Relaxed structures from a DFT study of In on Si's site in NiSi (Pnma)

They can include metastable forms and reference structures, such as a clean host or a free molecule. Learned potentials proposed many of the starting structures, and made any amorphous part.

A periodic cell (InNi48Si47), relaxed in PBEsol:
96
Lattice="0 0 -11.022 0 -10.0772 -5.511 -10.1986 0 -5.511" pbc="T T T"
Ni -10.136 -9.236 -21
Si -9.288 -9.237 -18.808
Si -9.3 -5.884 -18.813
Ni -7.711 -7.547 -18.26
Ni -5.149 -7.582 -17.563
Si -6.792 -9.193 -16.981
Si -6.735 -5.883 -17.022
Si -8.57 -7.554 -16.051
Si -3.458 -7.558 -16.053
Si -8.558 -4.197 -16.057
Si -8.558 -0.842 -16.056
Ni -10.152 -9.233 -15.51
Ni -5.063 -9.201 -15.474
Ni -10.136 -5.881 -15.491
Ni -5.052 -5.888 -15.518
Ni -10.156 -2.519 -15.508
Ni -7.612 -9.23 -14.802
Ni -2.5 -9.227 -14.795
Ni -7.609 -5.882 -14.816
Ni -2.498 -5.87 -14.829
Ni -7.603 -2.52 -14.818
Si -0.912 -7.553 -14.256
Si -6.041 -4.226 -14.272
Si -6.042 -0.813 -14.272
Si -6.019 -7.544 -14.244
Si -9.301 -9.233 -13.302
Si -4.197 -9.22 -13.294
Si -9.288 -5.88 -13.299
Si -4.185 -5.871 -13.321
Si -9.288 -2.519 -13.307
In -4.157 -2.519 -13.194
Ni -7.712 -7.57 -12.75
Ni -2.596 -7.549 -12.745
Ni -2.504 -4.323 -12.721
Ni -7.716 -4.206 -12.742
Ni -7.716 -0.832 -12.741
Ni -2.505 -0.714 -12.718
Ni -0.049 -7.566 -12.054
Ni -5.149 -7.534 -12.052
Ni -0.029 -4.201 -12.057
Ni -5.239 -4.364 -11.978
Ni -5.239 -0.675 -11.976
Si -6.735 -9.234 -11.51
Si -1.642 -9.243 -11.513
Si -6.794 -5.923 -11.471
Si -1.612 -5.919 -11.46
Si -6.735 -2.52 -11.515
Si -1.634 -2.519 -11.539
Si -3.473 -4.23 -10.558
Si -3.473 -0.809 -10.556
Si -8.57 -7.564 -10.541
Si -3.458 -7.559 -10.542
Si -8.563 -4.2 -10.54
Si -8.563 -0.839 -10.54
Ni -5.052 -9.229 -10.006
Ni -10.152 -5.885 -10
Ni -5.063 -5.915 -9.965
Ni -10.13 -2.519 -10.003
Ni -5.054 -2.52 -10.011
Ni -7.609 -9.234 -9.304
Ni -2.499 -9.247 -9.318
Ni -7.612 -5.887 -9.292
Ni -2.5 -5.888 -9.286
Ni -7.598 -2.52 -9.303
Ni -2.516 -2.52 -9.33
Si -6.013 -4.206 -8.763
Si -0.916 -4.195 -8.76
Si -6.013 -0.834 -8.762
Si -0.917 -0.844 -8.759
Si -6.019 -7.572 -8.733
Si -0.913 -7.562 -8.746
Si -4.185 -9.245 -7.809
Si -4.197 -5.897 -7.785
Si -9.278 -2.519 -7.788
Si -4.19 -2.52 -7.8
Ni -2.602 -4.207 -7.258
Ni -2.602 -0.833 -7.257
Ni -2.597 -7.567 -7.234
Ni -7.701 -4.211 -7.246
Ni -7.701 -0.828 -7.245
Ni -5.155 -4.206 -6.564
Ni -0.045 -4.202 -6.554
Ni -5.155 -0.834 -6.563
Ni -0.045 -0.838 -6.553
Ni -0.049 -7.55 -6.544
Si -1.642 -5.874 -6.002
Si -6.758 -2.52 -6.023
Si -1.617 -2.521 -6.045
Si -1.611 -9.196 -5.947
Si -3.472 -4.182 -5.05
Si -3.472 -0.858 -5.049
Ni -5.094 -2.52 -4.551
Ni -2.402 -2.521 -3.896
Si -0.887 -4.204 -3.252
Si -0.89 -0.836 -3.251
Ni -0.03 -0.838 -1.035
